Relaxed structures: I4/mmm In(101) on Fm-3m CaS(100)

5 cells of In(101) on 3 of CaS(100), with [1-3-1] along [001]; the film is strained by +2.7% and −0.9% in the plane and −1.2% along its normal. The learned potential PET-MAD placed the film on the substrate, for up to three pairs of terminations. DFT then relaxed up to 6 Å on each side of the interface, with the rest of the substrate held and the rest of the film rigid, and the same atoms of each slab alone.

The strained slab of I4/mmm In(101) alone (In25), relaxed in r2SCAN+rVV10:
25
Lattice="4.0193 4.0193 0 -8.0386 4.0193 0 0 0 24" pbc="T T F"
In -0.032 0.033 6.625
In -2.444 2.445 6.624
In 0.772 3.248 6.624
In -4.855 4.856 6.627
In -1.64 5.66 6.626
In 1.417 1.467 9.313
In -4.21 3.074 9.313
In -0.995 3.878 9.312
In 2.22 4.682 9.312
In -3.406 6.29 9.313
In -0.497 2.055 11.99
In 2.718 2.859 11.99
In -6.124 3.663 11.99
In -2.909 4.466 11.99
In 0.307 5.27 11.99
In 0.063 0.165 14.583
In -2.348 2.577 14.583
In 0.867 3.38 14.583
In -4.76 4.988 14.583
In -1.545 5.792 14.583
In 1.43 1.51 17.27
In -4.197 3.118 17.27
In -0.982 3.922 17.27
In 2.234 4.726 17.27
In -3.393 6.334 17.27
